Relaxed crystal structures

Li2NiMnO4 (P2/m), relaxed in r2SCAN+U:
{"group": "P2/m", "cell": {"a": 5.061, "b": 2.875, "c": 5.011, "beta": 109.34}, "sites": [["Mn", "1a", 0, 0, 0], ["Ni", "1e", 0.5, 0.5, 0], ["Li", "1f", 0, 0.5, 0.5], ["Li", "1g", 0.5, 0, 0.5], ["O", "2m", 0.2357, 0, 0.7748], ["O", "2n", 0.7783, 0.5, 0.7746]]}

Ni3MnO4 (R-3m), relaxed in r2SCAN+U:
{"group": "R-3m", "cell": {"a": 3.011, "c": 29.254}, "sites": [["Mn", "3a", 0, 0, 0], ["Ni", "3b", 0, 0, 0.5], ["Ni", "6c", 0, 0, 0.2478], ["O", "6c", 0, 0, 0.1261], ["O", "6c", 0, 0, 0.3782]]}
